Relaxed structures: Fm-3m Pt(111) on Imma MgB7(011)

12 cells of Pt(111) on 2 of MgB7(011), with [2-31] along [1-11]; the film is strained by +0.1% and −2.5% in the plane and +1.8% along its normal. The learned potential PET-MAD placed the film on the substrate, for up to three pairs of terminations. DFT then relaxed up to 6 Å on each side of the interface, with the rest of the substrate held and the rest of the film rigid, and the same atoms of each slab alone.

The interface (B168Mg24Pt72), relaxed in r2SCAN+rVV10:
264
Lattice="-2.9772 6.5951 0 -8.9317 -6.5951 0 0 0 44.8" pbc="T T F"
B -6.804 -4.416 6.782
B -10.309 0.401 6.826
B -7.551 0.41 6.827
B -4.354 0.401 6.826
B -1.597 0.41 6.827
B -8.08 2.177 6.776
B -3.826 2.179 6.782
B -2.126 2.177 6.776
Mg -5.931 -2.177 6.925
Mg -2.954 4.418 6.925
B -8.934 -0.608 7.067
B -2.979 -0.608 7.067
B -8.931 -6.306 7.357
B -5.954 0.289 7.357
B -8.931 1.001 7.701
B -2.976 1.001 7.701
B -9.841 -3.606 7.753
B -8.021 -3.606 7.752
B -6.864 2.989 7.753
B -5.044 2.99 7.752
B -8.93 -2.066 7.992
B -2.975 -2.066 7.992
B -8.932 -4.876 8.575
B -5.955 1.719 8.575
B -10.38 -2.499 9.035
B -7.48 -2.501 9.032
B -4.426 -2.499 9.035
B -4.503 4.094 9.032
Mg -10.445 -0.088 9.125
Mg -7.42 -0.091 9.124
Mg -4.491 -0.089 9.125
Mg -1.465 -0.091 9.124
B -5.954 -1.728 9.167
B -2.977 4.867 9.167
B -7.465 -4.229 9.42
B -7.421 2.367 9.421
B -4.488 2.366 9.42
B -1.466 2.367 9.421
B -8.931 1.473 9.467
B -2.977 1.473 9.467
B -8.931 -1.788 9.84
B -2.976 -1.788 9.84
B -8.931 -4.616 10.415
B -5.954 1.979 10.415
B -9.85 -3.074 10.687
B -8.012 -3.074 10.685
B -8.932 -0.208 10.728
B -2.978 -0.208 10.728
B -6.872 3.521 10.687
B -5.034 3.521 10.685
B -5.955 -1.039 10.769
B -2.977 5.556 10.769
B -8.932 -5.957 11.502
B -5.954 0.638 11.502
B -10.438 -0.431 11.624
B -7.426 -0.431 11.624
B -4.483 -0.431 11.624
B -1.471 -0.431 11.624
Mg -8.932 1.877 11.677
Mg -2.977 1.877 11.677
B -6.881 -2.19 11.774
B -5.028 -2.19 11.774
B -3.904 4.406 11.774
B -2.05 4.406 11.774
B -10.982 0.485 13.044
B -6.881 0.485 13.044
B -5.027 0.485 13.044
B -0.927 0.485 13.044
Mg -8.932 -3.581 13.141
Mg -5.955 3.014 13.141
B -10.438 -1.274 13.194
B -7.426 -1.274 13.194
B -4.483 -1.274 13.194
B -4.448 5.321 13.194
B -5.955 -2.342 13.316
B -2.977 4.253 13.316
B -8.932 -1.445 14.052
B -2.977 -1.445 14.052
B -5.954 -0.657 14.064
B -2.977 5.938 14.064
B -9.859 1.345 14.152
B -8.005 1.345 14.152
B -3.904 1.345 14.152
B -2.05 1.345 14.152
B -5.954 -3.718 14.385
B -2.977 2.877 14.385
B -8.932 0.075 15.006
B -2.977 0.075 15.006
B -7.426 -4.1 15.39
B -8.932 -3.226 15.436
B -7.461 2.495 15.39
B -4.448 2.495 15.39
B -1.506 2.495 15.39
B -5.955 3.369 15.436
Mg -10.42 -1.667 15.604
Mg -7.443 -1.667 15.604
Mg -4.466 -1.667 15.604
Mg -4.466 4.928 15.604
B -5.954 -0.108 15.773
B -10.403 0.765 15.819
B -7.461 0.765 15.819
B -4.448 0.765 15.819
B -1.506 0.765 15.819
B -2.977 6.487 15.773
B -5.955 -3.41 16.203
B -2.977 3.185 16.203
B -8.932 0.383 16.824
B -2.977 0.383 16.824
B -6.881 -4.68 17.057
B -8.932 -2.678 17.145
B -8.005 1.915 17.057
B -3.904 1.915 17.057
B -2.05 1.915 17.057
B -5.955 3.917 17.145
B -5.955 -1.889 17.157
B -2.977 4.706 17.157
B -8.932 -0.993 17.893
B -2.977 -0.993 17.893
B -10.403 -2.061 18.014
B -7.461 -2.061 18.014
B -4.448 -2.061 18.014
B -4.483 4.534 18.014
Mg -8.932 -6.348 18.068
Mg -5.955 0.247 18.068
B -9.859 -3.82 18.164
B -8.005 -3.82 18.164
B -6.881 2.775 18.164
B -5.028 2.775 18.164
B -9.859 -1.145 19.435
B -8.005 -1.145 19.435
B -3.904 -1.145 19.435
B -2.05 -1.145 19.435
Mg -8.932 1.383 19.531
Mg -2.977 1.383 19.531
B -10.403 -2.904 19.585
B -7.461 -2.904 19.585
B -4.448 -2.904 19.585
B -4.483 3.691 19.585
B -8.932 -3.972 19.706
B -5.955 2.623 19.706
B -8.93 -2.311 20.432
B -5.953 4.297 20.444
B -5.959 -3.079 20.464
B -10.987 -0.264 20.521
B -6.873 -0.268 20.527
B -5.021 -0.27 20.533
B -0.937 -0.261 20.532
B -2.976 3.521 20.461
B -8.937 -5.331 20.768
B -5.943 1.264 20.764
B -5.952 -1.553 21.392
B -2.98 5.053 21.374
B -10.438 0.881 21.777
B -7.416 0.891 21.774
B -4.483 0.881 21.785
B -1.468 0.88 21.794
B -8.933 1.764 21.849
B -2.975 1.735 21.883
Mg -4.467 -3.269 22.046
B -8.929 -1.643 22.037
Mg -10.425 -3.26 22.081
Mg -7.453 -3.272 22.081
B -2.976 -1.682 22.1
Mg -4.439 3.343 22.086
B -10.45 -0.851 22.167
B -7.402 -0.849 22.177
B -4.5 -0.849 22.2
B -1.463 -0.842 22.203
B -8.931 -5.068 22.603
B -5.939 1.557 22.588
B -5.968 -1.249 23.242
B -2.973 5.338 23.19
B -10.968 0.258 23.411
B -6.87 0.295 23.396
B -5.066 0.282 23.439
B -0.878 0.275 23.451
B -5.964 3.053 23.645
B -5.958 -4.3 23.654
B -8.944 -3.647 23.709
B -3.002 2.232 23.683
B -2.998 3.949 24.213
Mg -8.795 -1.241 24.269
Mg -3.116 -1.163 24.295
B -5.98 -2.619 24.396
B -7.477 2.841 24.414
B -1.585 2.969 24.442
B -9.831 1.014 24.475
B -8.01 1.045 24.472
B -4.446 2.951 24.505
B -7.451 -3.767 24.556
B -1.788 1.178 24.637
B -4.158 1.14 24.666
Pt -9.627 -4.095 26.303
Pt -7.304 -2.395 26.259
Pt -5.282 2.007 26.349
Pt -3.101 3.756 26.35
Pt -2.885 0.781 26.408
Pt -7.151 -5.155 26.5
Pt -4.798 -3.439 26.454
Pt -7.605 0.399 26.453
Pt -5.123 -0.761 26.557
Pt -0.39 -0.206 26.588
Pt -2.6 -1.873 26.711
Pt -9.812 -1.284 26.659
Pt -8.038 -3.798 28.755
Pt -10.51 -2.771 28.797
Pt -5.766 -2.18 28.82
Pt -8.214 -1.091 28.805
Pt -6.017 0.578 28.796
Pt -1.315 1.121 28.814
Pt -8.518 1.668 28.823
Pt -3.801 2.214 28.762
Pt -3.531 -0.531 28.894
Pt -10.726 0.045 28.894
Pt -6.289 3.266 28.869
Pt -3.995 4.958 28.905
Pt -8.635 -5.279 31.138
Pt -6.414 -3.649 31.098
Pt -8.887 -2.554 31.118
Pt -6.668 -0.904 31.116
Pt -9.135 0.19 31.133
Pt -4.426 0.743 31.126
Pt -6.909 1.833 31.127
Pt -2.195 2.39 31.09
Pt -4.67 3.482 31.131
Pt -2.427 5.134 31.146
Pt -4.184 -2.011 31.161
Pt -1.935 -0.346 31.152
Pt -7.046 -5.151 33.411
Pt -9.527 -4.051 33.411
Pt -4.813 -3.502 33.411
Pt -7.294 -2.403 33.411
Pt -2.58 -1.853 33.411
Pt -9.775 -1.303 33.411
Pt -5.061 -0.754 33.411
Pt -0.347 -0.204 33.411
Pt -7.542 0.345 33.411
Pt -2.828 0.895 33.411
Pt -5.309 1.994 33.411
Pt -3.076 3.643 33.411
Pt -7.955 -3.868 35.701
Pt -10.436 -2.769 35.701
Pt -5.722 -2.219 35.701
Pt -8.203 -1.12 35.701
Pt -3.489 -0.57 35.701
Pt -10.684 -0.021 35.701
Pt -5.97 0.529 35.701
Pt -1.257 1.079 35.701
Pt -8.451 1.628 35.701
Pt -3.737 2.178 35.701
Pt -6.218 3.277 35.701
Pt -3.986 4.926 35.701
Pt -8.619 -5.332 38.031
Pt -6.386 -3.684 38.031
Pt -8.867 -2.584 38.031
Pt -4.153 -2.035 38.031
Pt -6.634 -0.936 38.031
Pt -1.92 -0.386 38.031
Pt -9.115 0.164 38.031
Pt -4.401 0.713 38.031
Pt -6.882 1.812 38.031
Pt -2.168 2.362 38.031
Pt -4.649 3.461 38.031
Pt -2.417 5.11 38.031

The strained slab of Fm-3m Pt(111) alone (Pt72), relaxed in r2SCAN+rVV10:
72
Lattice="-2.9772 6.5951 0 -8.9317 -6.5951 0 0 0 25.6" pbc="T T F"
Pt -7.136 -5.039 7.086
Pt -9.617 -3.94 7.086
Pt -4.903 -3.39 7.086
Pt -7.384 -2.291 7.086
Pt -2.67 -1.742 7.086
Pt -9.866 -1.192 7.086
Pt -5.152 -0.643 7.086
Pt -0.438 -0.093 7.086
Pt -7.632 0.457 7.086
Pt -2.919 1.006 7.086
Pt -5.399 2.106 7.086
Pt -3.167 3.754 7.086
Pt -8.036 -3.787 9.394
Pt -10.517 -2.688 9.394
Pt -5.803 -2.139 9.394
Pt -8.284 -1.039 9.394
Pt -3.57 -0.49 9.394
Pt -10.765 0.06 9.394
Pt -6.051 0.61 9.394
Pt -1.337 1.159 9.394
Pt -8.532 1.709 9.394
Pt -3.818 2.258 9.394
Pt -6.299 3.358 9.394
Pt -4.066 5.006 9.394
Pt -8.675 -5.285 11.669
Pt -6.442 -3.636 11.669
Pt -8.923 -2.537 11.669
Pt -4.209 -1.987 11.669
Pt -6.69 -0.888 11.669
Pt -1.976 -0.339 11.669
Pt -9.171 0.211 11.67
Pt -4.457 0.761 11.669
Pt -6.938 1.86 11.669
Pt -2.224 2.409 11.669
Pt -4.705 3.509 11.669
Pt -2.473 5.157 11.669
Pt -7.078 -5.117 13.944
Pt -9.559 -4.017 13.944
Pt -4.845 -3.468 13.944
Pt -7.326 -2.369 13.944
Pt -2.612 -1.819 13.944
Pt -9.807 -1.269 13.944
Pt -5.093 -0.72 13.944
Pt -0.379 -0.17 13.944
Pt -7.574 0.379 13.944
Pt -2.86 0.929 13.944
Pt -5.341 2.028 13.944
Pt -3.108 3.677 13.944
Pt -7.987 -3.834 16.234
Pt -10.468 -2.735 16.234
Pt -5.754 -2.185 16.234
Pt -8.235 -1.086 16.234
Pt -3.521 -0.536 16.234
Pt -10.716 0.013 16.234
Pt -6.002 0.563 16.234
Pt -1.289 1.113 16.234
Pt -8.483 1.662 16.234
Pt -3.77 2.212 16.234
Pt -6.251 3.311 16.234
Pt -4.018 4.96 16.234
Pt -8.651 -5.298 18.564
Pt -6.418 -3.649 18.564
Pt -8.899 -2.55 18.564
Pt -4.185 -2.001 18.564
Pt -6.666 -0.901 18.564
Pt -1.952 -0.352 18.564
Pt -9.147 0.198 18.564
Pt -4.433 0.747 18.564
Pt -6.914 1.847 18.564
Pt -2.2 2.396 18.564
Pt -4.682 3.495 18.564
Pt -2.449 5.144 18.564
